Relaxed structures from a DFT study of an O vacancy near the interface of Si4O5N2 on Si(001)

They can include metastable forms and reference structures, such as a clean host or a free molecule. Learned potentials proposed many of the starting structures, and made any amorphous part.

A reaction's end (FH7N22O53Si154), relaxed in r2SCAN:
237
Lattice="11.5491 0 0 0 11.5491 0 -0.5436 -0.5228 28.8671" pbc="T T T"
O 10.92 7.28 0.136
O 3.31 11.33 0.325
O 0.407 11.359 0.305
Si 9.309 3.831 0.536
Si 10.311 11.413 0.506
O 5.151 6.029 0.594
Si 4.953 11.254 0.621
Si 2.196 3.568 0.672
Si 4.579 7.542 0.653
Si 5.184 3.282 0.825
Si 9.482 7.446 0.988
Si 2.28 7.597 1.019
Si 1.855 11.361 1.127
Si 9.572 1.792 1.808
O 5.563 8.079 1.838
Si 5.479 5.237 2.035
Si 1.808 5.537 2.037
Si 9.569 9.575 1.962
Si 5.491 1.46 2.138
Si 1.85 1.834 2.247
Si 9.404 5.509 2.204
Si 5.546 9.671 2.285
Si 1.83 9.433 2.385
Si 7.593 1.73 3.264
Si 11.36 1.868 3.417
Si 7.411 5.604 3.402
Si 11.413 5.568 3.432
Si 7.629 9.659 3.389
Si 3.667 5.571 3.516
Si 11.351 9.465 3.521
Si 3.71 1.732 3.643
Si 3.703 9.58 3.745
Si 7.508 3.66 4.738
Si 7.512 7.614 4.699
Si 7.594 -0.057 4.821
Si 11.365 7.509 4.817
Si 11.371 11.46 4.792
Si 3.712 3.697 4.927
Si 11.387 3.713 4.867
Si 3.712 7.528 4.88
Si 3.655 -0.09 5.066
Si 9.417 7.55 6.14
Si 5.674 -0.105 6.237
Si 9.486 -0.089 6.203
Si 1.755 3.699 6.246
Si 5.659 3.689 6.229
Si 9.423 3.716 6.174
Si 1.746 7.55 6.192
Si 5.657 7.572 6.187
Si 1.677 -0.097 6.265
Si 9.429 5.652 7.547
Si 1.718 9.491 7.545
Si 9.453 9.495 7.52
Si 1.734 1.799 7.627
Si 5.645 1.786 7.616
Si 9.463 1.81 7.586
Si 1.755 5.648 7.586
Si 5.661 5.649 7.562
Si 5.633 9.497 7.563
Si 3.691 1.777 8.939
Si 3.708 5.66 8.924
Si 11.363 5.659 8.934
Si 3.659 9.516 8.88
Si 7.551 9.513 8.927
Si 11.367 9.506 8.916
Si 7.555 1.786 8.977
Si 11.374 1.803 8.976
Si 7.546 5.665 8.959
Si -0.165 -0.141 10.328
Si 3.666 -0.148 10.298
Si 7.538 -0.143 10.35
Si -0.166 3.729 10.305
Si 3.698 3.71 10.274
Si 7.542 3.729 10.296
Si -0.163 7.612 10.289
Si 3.67 7.621 10.269
Si 7.544 7.611 10.305
Si 1.778 3.699 11.645
Si 5.615 3.729 11.64
Si 9.457 3.704 11.646
Si 5.589 7.689 11.63
Si 1.77 -0.147 11.709
Si 5.567 -0.14 11.682
Si 9.476 -0.135 11.715
Si 1.757 7.592 11.674
Si 9.479 7.637 11.656
Si 5.551 5.732 12.878
Si 9.518 5.668 12.903
Si 5.575 1.796 13.01
Si 1.778 5.623 12.985
Si 1.751 1.797 13.06
Si 9.44 1.806 13.055
Si 1.815 9.487 13.113
Si 5.606 9.545 13.142
Si 9.462 9.511 13.122
Si 7.532 5.803 14.075
Si -0.161 5.513 14.32
Si 3.703 5.718 14.342
Si 7.482 1.739 14.386
Si -0.193 1.786 14.427
Si 3.687 1.877 14.419
Si -0.13 9.456 14.461
Si 7.552 9.642 14.537
Si 3.709 9.486 14.581
Si 7.314 3.868 15.289
Si 7.522 7.575 15.627
Si -0.058 7.393 15.694
Si -0.196 -0.13 15.808
Si 3.719 -0.012 15.8
Si 3.604 3.849 15.762
Si -0.267 3.661 15.865
Si 3.694 7.473 15.947
Si 7.613 -0.003 16.068
H 1.193 9.092 16.583
Si 9.041 3.854 16.756
Si 5.618 4.454 16.815
Si 9.477 7.091 16.806
Si 1.738 0.393 16.984
H 1.692 1.886 16.972
Si 5.761 6.808 16.967
Si 1.701 4.376 17.123
F 1.876 9.522 17.097
Si 5.558 -0.027 17.294
Si 1.728 6.868 17.258
N 9.235 5.431 17.408
Si 9.667 -0.052 17.494
O 8.285 2.757 17.796
O 5.338 10.1 18.152
N 5.634 1.329 18.445
O 6.026 3.946 18.359
O 9.494 10.181 18.439
O 6.247 6.964 18.53
N 9.814 7.591 18.455
O 10.2 1.09 18.572
Si 6.88 2.589 18.625
O 2 3.68 18.582
Si 9.663 5.955 18.954
Si 1.822 -0.074 19.276
Si 1.78 8.216 19.426
O 3.391 8.597 19.422
Si 9.396 8.903 19.437
O 11.059 5.3 19.454
Si 4.393 9.884 19.485
N 3.532 -0.158 19.593
Si 4.518 1.264 19.802
Si 7.114 7.041 19.898
N 1.144 9.895 19.852
N 1.029 1.449 19.957
Si 1.909 2.986 20.05
N 7.799 8.637 20.004
Si 10.858 1.271 20.065
O 7.377 2.303 20.13
N 8.443 5.886 20.124
O 1.292 7.019 20.517
N 3.47 2.472 20.586
O 5.384 9.638 20.743
O 7.533 -0.333 20.783
Si 0.401 5.624 20.781
O 10.377 8.971 20.774
O 10.64 -0.082 20.911
O 10.128 2.436 20.929
O 1.294 4.237 20.988
H 6.126 6.833 20.956
Si 6.984 9.713 21.038
Si -0.042 10.112 21.103
Si 7.026 1.148 21.239
N 5.347 1.093 21.354
Si 8.985 5.613 21.728
N 10.725 5.838 22.009
H 2.888 0.473 22.099
Si 3.864 1.564 22.084
O 8.593 4.124 22.221
Si 9.222 2.64 22.28
O 7.973 1.608 22.468
O 8.083 6.674 22.557
O 7.271 9.248 22.579
O 0.678 10.294 22.568
Si 7.209 7.8 23.308
O 5.625 7.399 23.367
O 3.934 2.025 23.648
O 10.136 2.46 23.589
H 1.242 4.719 23.712
Si 10.944 6.148 23.695
O 10.777 7.736 24.035
Si 1.033 10.844 24.085
H 7.054 4.374 24.333
N 0.849 5.453 24.287
O 3.221 8.079 24.329
O 2.52 -0.093 24.377
O 9.634 5.524 24.448
O 0.031 0.499 24.481
Si 4.699 7.502 24.689
Si 3.579 1.022 24.92
Si 10.518 1.631 24.917
N 7.822 7.745 24.909
N 0.872 9.461 25.083
N 7.095 4.947 25.164
Si 8.372 6.08 25.306
Si 10.899 8.737 25.314
O 4.922 0.267 25.419
O 4.587 6.023 25.386
O 9.783 9.894 25.43
Si 2.186 8.484 25.532
O 9.252 0.905 25.622
N 5.369 8.621 25.814
Si 1.338 5.53 25.943
O -0.438 2.712 25.957
Si 7.052 8.831 26.027
N 7.277 10.553 26.023
O 3.03 1.93 26.143
Si 5.724 5.14 26.17
O 1.806 7.056 26.204
Si 8.91 11.001 26.248
O 2.463 4.447 26.375
O 2.942 9.364 26.649
Si 5.937 -0.08 26.654
O 10.888 7.885 26.684
N 5.089 3.666 26.793
N 8.86 6.15 26.931
Si 3.395 3.277 27.01
N -0.01 5.225 26.981
Si 4.442 9.104 27.165
O 6.495 1.299 27.305
Si -0.39 3.578 27.319
O 6.289 6.029 27.418
Si 10.455 6.49 27.4
O 7.449 8.378 27.544
O 9.23 10.986 27.842
Si 6.068 2.75 27.932
Si 7.624 6.793 27.941
N 5.093 10.541 27.874
O 0.695 2.835 28.245
O 9.837 3.528 28.213
O 4.376 7.894 28.22
O 7.401 3.458 28.509
H 1.211 7.309 28.531
N 3.179 2.991 28.729

A reaction's end (FH7N22O53Si154), relaxed in r2SCAN:
237
Lattice="11.5491 0 0 0 11.5491 0 -0.5436 -0.5228 28.8671" pbc="T T T"
O 10.921 7.275 0.147
O 3.308 11.325 0.32
O 0.403 11.354 0.3
Si 10.308 11.412 0.5
Si 9.306 3.829 0.551
O 5.153 6.022 0.594
Si 4.95 11.247 0.62
Si 2.2 3.558 0.663
Si 4.578 7.534 0.654
Si 5.193 3.277 0.825
Si 9.48 7.441 0.993
Si 2.278 7.591 1.016
Si 1.852 11.354 1.121
Si 9.568 1.786 1.81
O 5.558 8.072 1.84
Si 5.477 5.232 2.037
Si 1.802 5.53 2.028
Si 9.561 9.574 1.957
Si 5.489 1.453 2.136
Si 1.845 1.827 2.24
Si 9.392 5.508 2.215
Si 5.54 9.665 2.286
Si 1.825 9.427 2.381
Si 7.588 1.724 3.264
Si 11.357 1.863 3.415
Si 7.402 5.603 3.41
Si 11.408 5.563 3.429
Si 7.624 9.655 3.389
Si 3.659 5.565 3.511
Si 11.344 9.461 3.516
Si 3.705 1.727 3.637
Si 3.696 9.574 3.743
Si 7.502 3.655 4.737
Si 7.505 7.612 4.703
Si 7.588 -0.062 4.822
Si 11.358 7.505 4.815
Si 11.365 11.455 4.789
Si 3.705 3.691 4.921
Si 11.381 3.709 4.863
Si 3.704 7.521 4.878
Si 3.648 11.454 5.062
Si 9.41 7.544 6.141
Si 5.666 -0.11 6.233
Si 9.48 -0.094 6.202
Si 1.749 3.693 6.241
Si 5.65 3.683 6.224
Si 9.417 3.71 6.17
Si 1.739 7.546 6.189
Si 5.647 7.568 6.189
Si 1.67 -0.102 6.261
Si 9.421 5.643 7.547
Si 1.71 9.487 7.542
Si 9.447 9.491 7.52
Si 1.725 1.796 7.622
Si 5.634 1.782 7.61
Si 9.456 1.807 7.585
Si 1.747 5.642 7.581
Si 5.652 5.64 7.558
Si 5.624 9.494 7.562
Si 3.682 1.774 8.932
Si 3.699 5.652 8.92
Si 11.358 5.651 8.931
Si 3.65 9.514 8.879
Si 7.543 9.508 8.926
Si 11.36 9.502 8.914
Si 7.543 1.782 8.971
Si 11.367 1.8 8.973
Si 7.536 5.651 8.957
Si -0.172 -0.142 10.325
Si 3.656 -0.148 10.294
Si 7.529 -0.143 10.345
Si -0.172 3.722 10.306
Si 3.684 3.702 10.271
Si 7.528 3.716 10.3
Si -0.17 7.604 10.283
Si 3.661 7.614 10.262
Si 7.535 7.6 10.294
Si 5.593 3.721 11.644
Si 9.448 3.692 11.643
Si 9.468 7.629 11.643
Si 5.582 7.683 11.62
Si 1.762 -0.147 11.705
Si 5.558 -0.137 11.677
Si 9.466 -0.133 11.708
Si 1.772 3.688 11.651
Si 1.751 7.582 11.668
Si 5.528 5.729 12.875
Si 9.507 5.659 12.89
Si 5.553 1.791 13.022
Si 1.763 5.615 12.985
Si 1.736 1.786 13.074
Si 9.447 1.801 13.063
Si 1.8 9.483 13.096
Si 5.604 9.542 13.124
Si 9.466 9.506 13.098
Si 7.517 5.804 14.056
Si -0.179 5.497 14.313
Si 3.685 5.72 14.35
Si 3.666 1.849 14.447
Si 7.476 1.759 14.374
Si -0.139 9.428 14.44
Si -0.194 1.752 14.462
Si 7.552 9.658 14.511
Si 3.702 9.476 14.553
Si 7.325 3.884 15.296
Si 7.488 7.588 15.592
Si -0.049 7.392 15.652
Si -0.213 -0.199 15.814
Si 3.724 -0.071 15.816
Si 3.609 3.844 15.77
Si -0.251 3.66 15.871
Si 3.681 7.505 15.944
Si 7.609 0.022 16.042
Si 9.451 7.1 16.733
Si 9.063 3.883 16.757
Si 5.623 4.463 16.818
Si 1.73 0.214 17.004
H 1.752 1.711 17.046
Si 5.748 6.82 16.96
Si 1.722 4.422 17.121
Si 1.719 6.957 17.229
Si 5.58 -0.016 17.296
N 9.244 5.474 17.406
Si 9.634 -0.044 17.489
F 0.034 9.296 17.628
O 8.31 2.789 17.801
H 10.973 8.566 17.954
O 5.409 10.125 18.189
N 5.648 1.356 18.43
O 6.047 3.969 18.366
N 9.818 7.692 18.407
O 10.225 1.091 18.549
O 6.259 6.979 18.519
O 9.27 10.267 18.498
Si 6.902 2.607 18.618
O 1.999 3.678 18.564
Si 9.697 6.026 18.93
Si 1.847 -0.109 19.319
O 11.099 5.395 19.428
Si 1.827 8.243 19.448
O 3.434 8.626 19.373
Si 9.3 8.964 19.46
Si 4.427 9.914 19.489
N 3.564 -0.131 19.582
Si 4.536 1.296 19.79
N 1.052 1.438 19.941
Si 7.095 7.022 19.904
Si 10.879 1.272 20.041
Si 1.918 2.988 20.031
N 1.227 9.889 19.979
O 7.407 2.292 20.116
N 8.486 5.938 20.104
N 7.747 8.623 20.056
O 1.348 7.032 20.527
N 3.478 2.49 20.581
O 10.36 8.998 20.737
O 7.53 -0.34 20.828
Si 0.434 5.651 20.776
O 5.357 9.656 20.791
O 10.653 -0.076 20.892
O 10.158 2.442 20.911
H 6.109 6.742 20.947
O 1.292 4.242 20.965
Si 6.954 9.718 21.089
Si -0.044 10.117 21.129
Si 7.042 1.159 21.241
N 5.363 1.127 21.345
Si 9.016 5.64 21.712
N 10.753 5.862 22.003
H 2.907 0.475 22.085
Si 3.874 1.575 22.075
O 8.627 4.142 22.181
Si 9.25 2.654 22.259
O 7.994 1.633 22.46
O 8.093 6.685 22.54
O 7.256 9.253 22.622
O 0.61 10.3 22.618
Si 7.213 7.788 23.32
O 5.631 7.378 23.371
O 3.938 2.024 23.643
O 10.157 2.466 23.574
H 1.236 4.697 23.726
Si 10.958 6.149 23.699
O 10.793 7.733 24.051
Si 1.02 10.854 24.117
H 7.066 4.358 24.337
N 0.857 5.446 24.291
O 3.226 8.073 24.333
O 2.517 -0.091 24.37
O 9.639 5.522 24.434
O 0.039 0.519 24.529
Si 4.702 7.491 24.692
Si 3.58 1.019 24.916
Si 10.504 1.645 24.919
N 7.831 7.731 24.915
N 0.876 9.466 25.109
N 7.104 4.938 25.163
Si 8.383 6.068 25.309
Si 10.904 8.738 25.328
O 4.92 0.258 25.415
O 4.591 6.012 25.387
O 9.786 9.896 25.429
Si 2.193 8.484 25.537
O 9.231 0.907 25.599
N 5.377 8.609 25.815
Si 1.345 5.528 25.949
O -0.485 2.734 25.966
Si 7.059 8.821 26.029
N 7.276 10.544 26.02
O 3.032 1.929 26.138
Si 5.731 5.13 26.169
O 1.806 7.056 26.205
Si 8.906 11.003 26.24
O 2.471 4.445 26.378
Si 5.936 -0.089 26.651
O 10.885 7.89 26.7
O 2.953 9.361 26.652
N 5.095 3.658 26.792
N 8.87 6.138 26.933
Si 3.4 3.271 27.011
N 0 5.229 26.99
Si 4.452 9.094 27.168
O 6.494 1.289 27.301
Si -0.389 3.585 27.332
O 6.296 6.02 27.416
Si 10.461 6.489 27.411
O 7.458 8.369 27.545
O 9.231 11 27.833
Si 6.076 2.741 27.93
Si 7.63 6.783 27.941
N 5.098 10.532 27.875
O 0.715 2.824 28.221
O 4.383 7.882 28.219
O 9.867 3.553 28.266
O 7.42 3.444 28.489
H 1.211 7.308 28.528
N 3.188 2.984 28.729

A reaction's end (FH7N22O53Si154), relaxed in r2SCAN:
237
Lattice="11.5491 0 0 0 11.5491 0 -0.5436 -0.5228 28.8671" pbc="T T T"
O 10.901 7.314 0.166
O 0.392 11.344 0.293
O 3.305 11.321 0.325
Si 10.297 11.422 0.489
Si 2.191 3.555 0.63
Si 9.29 3.856 0.591
O 5.154 6.023 0.591
Si 4.947 11.255 0.627
Si 4.573 7.533 0.65
Si 5.201 3.289 0.819
Si 9.457 7.452 1.007
Si 2.273 7.58 1.013
Si 1.843 11.345 1.114
Si 9.56 1.788 1.81
O 5.561 8.071 1.83
Si 5.47 5.235 2.038
Si 1.786 5.514 2.011
Si 9.547 9.583 1.958
Si 5.489 1.46 2.128
Si 1.835 1.825 2.216
Si 9.36 5.524 2.243
Si 5.536 9.66 2.284
Si 1.819 9.416 2.373
Si 7.585 1.712 3.262
Si 11.356 1.849 3.405
Si 11.4 5.547 3.421
Si 7.378 5.601 3.431
Si 7.616 9.646 3.391
Si 3.643 5.547 3.499
Si 11.339 9.444 3.505
Si 3.696 1.717 3.619
Si 3.69 9.555 3.735
Si 7.5 3.637 4.737
Si 7.498 7.604 4.71
Si 7.587 -0.075 4.819
Si 11.36 7.485 4.803
Si 11.371 11.435 4.774
Si 3.704 3.672 4.912
Si 11.383 3.691 4.855
Si 3.701 7.499 4.867
Si 3.648 11.439 5.043
Si 9.415 7.512 6.129
Si 1.752 3.665 6.233
Si 5.649 3.652 6.219
Si 9.422 3.681 6.162
Si 1.74 7.516 6.18
Si 5.641 7.539 6.185
Si 1.675 11.418 6.246
Si 5.663 11.412 6.221
Si 9.489 11.423 6.184
Si 9.431 5.611 7.538
Si 1.721 9.456 7.527
Si 5.625 9.463 7.549
Si 9.462 9.455 7.499
Si 5.64 1.746 7.601
Si 1.735 1.76 7.608
Si 9.472 1.768 7.564
Si 1.755 5.611 7.574
Si 5.659 5.608 7.553
Si 3.688 1.728 8.921
Si 7.563 1.724 8.943
Si 3.708 5.611 8.914
Si 7.549 5.606 8.948
Si 11.367 5.611 8.924
Si 3.658 9.472 8.867
Si 7.557 9.457 8.893
Si 11.373 9.458 8.897
Si 11.379 1.754 8.957
Si 7.556 3.65 10.268
Si -0.156 3.672 10.289
Si 3.698 3.654 10.258
Si -0.152 7.564 10.274
Si 3.676 7.574 10.254
Si 7.556 7.561 10.278
Si 7.555 11.342 10.312
Si -0.156 11.357 10.306
Si 3.673 11.352 10.283
Si 5.594 -0.212 11.642
Si 1.784 3.633 11.636
Si 5.628 3.637 11.604
Si 9.467 3.623 11.623
Si 5.606 7.633 11.601
Si 9.488 7.583 11.634
Si 1.777 -0.208 11.687
Si 9.484 -0.206 11.686
Si 1.768 7.531 11.662
Si 5.589 5.648 12.805
Si 9.529 5.596 12.853
Si 1.759 1.722 13.049
Si 5.599 1.703 12.984
Si 9.46 1.719 13.036
Si 1.785 5.557 12.972
Si 1.817 9.429 13.093
Si 5.631 9.49 13.116
Si 9.491 9.452 13.109
Si 7.551 5.756 14.025
Si -0.175 5.44 14.287
Si 3.765 5.597 14.264
Si -0.179 1.653 14.423
Si 3.712 1.723 14.389
Si 7.502 1.702 14.365
Si -0.108 9.359 14.464
Si 3.724 9.415 14.538
Si 7.574 9.611 14.518
Si 7.367 3.838 15.266
Si 7.562 7.53 15.576
Si 3.706 3.697 15.677
Si -0.037 7.319 15.665
Si -0.171 -0.264 15.833
Si 3.719 -0.141 15.835
Si -0.259 3.554 15.798
Si 3.792 7.389 15.821
Si 7.628 -0.015 16.056
Si 9.091 3.855 16.744
Si 5.664 4.42 16.781
Si 9.503 7.087 16.793
Si 1.773 4.162 16.927
Si 1.853 6.54 16.864
Si 5.814 6.769 16.929
H 1.744 1.654 17.04
Si 1.738 0.156 17.083
Si 5.577 -0.018 17.303
N 9.269 5.427 17.414
Si 9.682 -0.022 17.485
O 8.329 2.754 17.773
O 5.334 10.141 18.206
O 6.077 3.961 18.34
H 2.016 6.704 18.324
F 0.855 8.657 18.346
N 5.659 1.367 18.424
N 9.704 7.643 18.445
O 10.261 1.142 18.531
O 2.028 3.693 18.494
O 6.271 6.972 18.498
O 9.429 10.264 18.476
Si 6.927 2.601 18.6
Si 9.645 6.008 18.955
O 11.088 5.457 19.444
O 3.239 8.799 19.419
Si 9.344 8.97 19.442
Si 1.822 0.073 19.453
Si 4.356 9.996 19.513
N 3.55 -0.017 19.613
Si 1.642 8.637 19.736
Si 4.546 1.386 19.791
Si 7.105 7.061 19.89
Si 10.842 1.425 20.04
N 1.021 1.604 19.991
Si 1.94 3.131 20.011
N 7.758 8.669 20.036
O 7.428 2.312 20.102
N 8.443 5.912 20.14
N 1.195 10.216 20.312
N 3.49 2.595 20.574
O 1.232 7.254 20.554
O 7.489 -0.309 20.814
Si 0.413 5.79 20.768
O 10.343 9.142 20.77
O 5.322 9.678 20.777
O 10.126 2.625 20.874
O 1.37 4.436 20.91
H 6.1 6.834 20.93
O 10.513 0.138 20.959
Si 6.93 9.741 21.066
Si 7.043 1.198 21.239
N 5.363 1.216 21.349
Si -0.206 10.348 21.285
Si 8.996 5.67 21.744
N 10.742 5.92 22.017
H 2.883 0.59 22.081
Si 3.874 1.67 22.074
Si 9.252 2.707 22.268
O 8.616 4.19 22.282
O 8.011 1.665 22.446
O 8.083 6.734 22.553
O 7.225 9.288 22.607
O 0.323 10.499 22.814
Si 7.194 7.833 23.323
O 5.615 7.414 23.377
O 10.198 2.432 23.545
O 3.948 2.082 23.653
H 1.267 4.774 23.73
Si 10.96 6.201 23.713
O 10.811 7.785 24.071
H 7.067 4.411 24.326
N 0.855 5.492 24.311
O 3.21 8.113 24.346
Si 0.959 10.965 24.255
O 2.489 -0.024 24.361
O 9.644 5.578 24.449
Si 4.685 7.522 24.698
O 0.078 0.644 24.816
Si 3.57 1.069 24.913
N 7.822 7.774 24.918
Si 10.445 1.722 24.977
N 7.102 4.979 25.161
N 0.869 9.526 25.167
Si 8.378 6.113 25.314
Si 10.895 8.791 25.348
O 4.893 0.282 25.421
O 4.581 6.038 25.385
O 9.777 9.952 25.418
O 9.153 0.953 25.583
Si 2.187 8.536 25.558
N 5.366 8.629 25.825
O 10.862 2.883 26.003
Si 1.344 5.579 25.97
Si 7.046 8.847 26.038
N 7.255 10.567 26.021
O 3.02 1.98 26.13
Si 5.727 5.161 26.165
O 1.798 7.109 26.224
Si 8.879 11.043 26.233
O 2.474 4.499 26.398
Si 5.915 -0.068 26.651
O 10.857 7.951 26.725
O 2.958 9.408 26.665
N 5.097 3.687 26.79
N 8.864 6.174 26.94
Si 3.4 3.311 27.011
N 0.005 5.298 27.019
Si 4.449 9.112 27.18
O 6.476 1.309 27.293
Si -0.412 3.669 27.375
O 6.288 6.047 27.417
Si 10.449 6.544 27.428
O 7.446 8.396 27.555
O 9.222 11.038 27.823
Si 6.085 2.767 27.92
Si 7.619 6.808 27.948
N 5.099 10.547 27.885
O 0.734 2.846 28.155
O 4.365 7.893 28.22
O 7.462 3.44 28.443
O 9.935 3.677 28.425
H 1.209 7.308 28.528
N 3.195 2.994 28.724

A reaction's end (FH7N22O53Si154), relaxed in r2SCAN:
237
Lattice="11.5491 0 0 0 11.5491 0 -0.5436 -0.5228 28.8671" pbc="T T T"
O 10.92 7.294 0.119
O 3.312 11.329 0.329
O 0.407 11.355 0.306
Si 9.314 3.831 0.535
Si 10.312 11.413 0.506
O 5.151 6.031 0.592
Si 4.955 11.255 0.624
Si 2.204 3.567 0.668
Si 4.575 7.544 0.652
Si 5.193 3.284 0.823
Si 9.486 7.447 0.981
Si 2.278 7.598 1.024
Si 1.856 11.36 1.128
Si 9.573 1.792 1.808
O 5.558 8.079 1.839
Si 5.481 5.239 2.032
Si 1.81 5.536 2.036
Si 9.568 9.574 1.961
Si 5.493 1.462 2.137
Si 1.85 1.834 2.244
Si 9.409 5.511 2.201
Si 5.545 9.67 2.288
Si 1.83 9.434 2.391
Si 7.594 1.729 3.263
Si 11.361 1.867 3.416
Si 7.414 5.606 3.399
Si 11.415 5.566 3.432
Si 7.629 9.656 3.391
Si 3.668 5.571 3.515
Si 11.348 9.464 3.523
Si 3.71 1.732 3.641
Si 3.704 9.579 3.749
Si 7.508 3.66 4.735
Si 7.512 7.611 4.701
Si 7.593 -0.058 4.822
Si 11.363 7.507 4.819
Si 11.369 11.46 4.793
Si 3.711 3.696 4.925
Si 11.385 3.712 4.866
Si 3.711 7.525 4.883
Si 3.654 -0.089 5.067
Si 9.414 7.546 6.143
Si 5.672 -0.105 6.237
Si 9.483 -0.09 6.205
Si 1.754 3.696 6.244
Si 5.657 3.687 6.225
Si 9.421 3.714 6.172
Si 1.744 7.547 6.193
Si 5.655 7.568 6.191
Si 1.675 -0.098 6.265
Si 9.425 5.645 7.549
Si 1.714 9.489 7.544
Si 9.449 9.494 7.521
Si 1.73 1.799 7.627
Si 5.641 1.787 7.615
Si 9.459 1.811 7.588
Si 1.752 5.643 7.586
Si 5.658 5.642 7.563
Si 5.63 9.496 7.563
Si 3.686 1.777 8.939
Si 3.704 5.653 8.925
Si 11.36 5.652 8.935
Si 3.655 9.514 8.879
Si 7.547 9.511 8.929
Si 11.362 9.504 8.915
Si 7.549 1.788 8.978
Si 11.37 1.802 8.977
Si 7.542 5.652 8.962
Si -0.171 -0.142 10.327
Si 3.66 -0.15 10.295
Si 7.532 -0.14 10.349
Si -0.171 3.724 10.312
Si 3.689 3.705 10.281
Si 7.535 3.721 10.311
Si -0.17 7.606 10.285
Si 3.664 7.616 10.265
Si 7.54 7.602 10.297
Si 9.47 7.629 11.649
Si 5.586 7.681 11.621
Si 1.765 -0.149 11.704
Si 5.56 -0.14 11.68
Si 9.469 -0.134 11.713
Si 1.772 3.694 11.657
Si 5.6 3.724 11.655
Si 9.455 3.695 11.659
Si 1.751 7.584 11.668
Si 5.535 5.735 12.886
Si 9.51 5.665 12.906
Si 5.558 1.788 13.026
Si 1.759 5.623 12.992
Si 1.742 1.786 13.07
Si 9.447 1.796 13.073
Si 1.803 9.482 13.099
Si 5.611 9.538 13.126
Si 9.46 9.506 13.104
Si 7.52 5.804 14.073
Si -0.177 5.52 14.334
Si 7.476 1.738 14.387
Si 3.667 1.862 14.445
Si 3.683 5.733 14.351
Si -0.141 9.434 14.44
Si -0.183 1.759 14.462
Si 3.708 9.475 14.548
Si 7.552 9.638 14.524
Si 7.307 3.869 15.288
Si 7.51 7.577 15.623
Si -0.074 7.428 15.68
Si -0.199 -0.202 15.809
Si 3.741 -0.066 15.797
Si 3.594 3.86 15.769
Si -0.267 3.663 15.874
Si 3.684 7.515 15.952
Si 7.618 -0.008 16.059
Si 9.038 3.856 16.751
Si 5.612 4.461 16.814
Si 9.469 7.097 16.794
Si 1.751 0.203 16.984
H 1.733 1.699 17.033
Si 5.75 6.817 16.971
Si 1.698 4.424 17.125
Si 1.693 7 17.215
Si 5.575 -0.04 17.299
N 9.221 5.436 17.399
Si 9.666 -0.069 17.487
O 8.282 2.759 17.792
O 5.362 10.092 18.168
N 5.634 1.325 18.439
O 6.02 3.946 18.356
N 9.802 7.595 18.447
O 6.237 6.967 18.537
O 9.475 10.184 18.453
O 10.201 1.081 18.555
Si 6.878 2.59 18.619
O 1.992 3.665 18.555
Si 9.648 5.962 18.943
Si 1.834 -0.119 19.291
O 11.053 5.317 19.431
Si 1.779 8.235 19.405
O 3.397 8.599 19.415
Si 9.386 8.899 19.438
Si 4.411 9.881 19.493
N 3.543 -0.167 19.598
Si 4.52 1.264 19.798
N 1.036 1.413 19.92
Si 7.106 7.039 19.904
N 1.152 9.872 19.882
Si 10.862 1.253 20.046
Si 1.906 2.963 20.02
N 7.793 8.633 20.011
O 7.376 2.305 20.124
N 8.44 5.888 20.124
O 1.36 6.978 20.499
N 3.465 2.466 20.57
O 7.527 -0.331 20.782
Si 0.392 5.594 20.762
O 10.377 8.955 20.772
O 5.384 9.627 20.761
O 10.639 -0.096 20.9
O 10.141 2.421 20.915
O 1.259 4.198 20.947
H 6.122 6.824 20.965
Si 6.988 9.713 21.049
Si -0.051 10.099 21.118
Si 7.026 1.154 21.237
N 5.346 1.102 21.351
Si 8.996 5.62 21.725
H 2.844 6.526 21.69
N 10.741 5.857 21.997
H 2.882 0.484 22.095
Si 3.861 1.573 22.08
O 8.626 4.125 22.213
Si 9.241 2.634 22.27
F 3.199 5.94 22.326
O 7.981 1.614 22.458
O 8.091 6.669 22.564
O 7.294 9.254 22.585
O 0.673 10.289 22.576
Si 7.22 7.804 23.314
O 5.634 7.424 23.365
O 3.942 2.022 23.645
O 10.148 2.442 23.579
H 1.627 5.43 23.645
Si 10.954 6.177 23.692
O 10.728 7.779 23.974
Si 1.038 10.837 24.096
H 7.055 4.382 24.315
N 0.858 5.51 24.307
O 3.216 8.083 24.344
O 2.522 -0.093 24.377
O 0.031 0.485 24.495
O 9.668 5.535 24.463
Si 4.698 7.501 24.683
Si 3.58 1.026 24.92
Si 10.519 1.625 24.915
N 7.829 7.744 24.914
N 0.873 9.445 25.082
N 7.107 4.944 25.154
Si 8.381 6.078 25.303
Si 10.888 8.736 25.283
O 4.921 0.269 25.424
O 4.597 6.017 25.368
O 9.783 9.898 25.432
O 9.246 0.904 25.614
Si 2.191 8.486 25.559
N 5.369 8.616 25.817
O -0.445 2.701 25.96
Si 1.347 5.551 25.963
Si 7.051 8.827 26.03
N 7.276 10.55 26.025
O 3.03 1.939 26.139
Si 5.731 5.137 26.158
Si 8.908 11.003 26.248
O 1.862 7.06 26.268
O 2.472 4.463 26.394
O 10.891 7.853 26.633
Si 5.939 -0.079 26.656
O 2.948 9.395 26.652
N 5.096 3.665 26.788
N 8.854 6.139 26.931
Si 3.399 3.283 27.008
N -0.014 5.22 26.966
Si 4.445 9.11 27.167
O 6.503 1.299 27.304
Si -0.384 3.573 27.314
O 6.286 6.028 27.41
Si 10.45 6.482 27.386
O 7.451 8.374 27.546
O 9.23 10.99 27.842
Si 6.075 2.752 27.927
Si 7.62 6.788 27.939
N 5.1 10.543 27.879
O 0.707 2.836 28.237
O 9.851 3.532 28.223
O 4.371 7.901 28.222
O 7.411 3.46 28.501
H 1.199 7.318 28.543
N 3.188 2.99 28.728
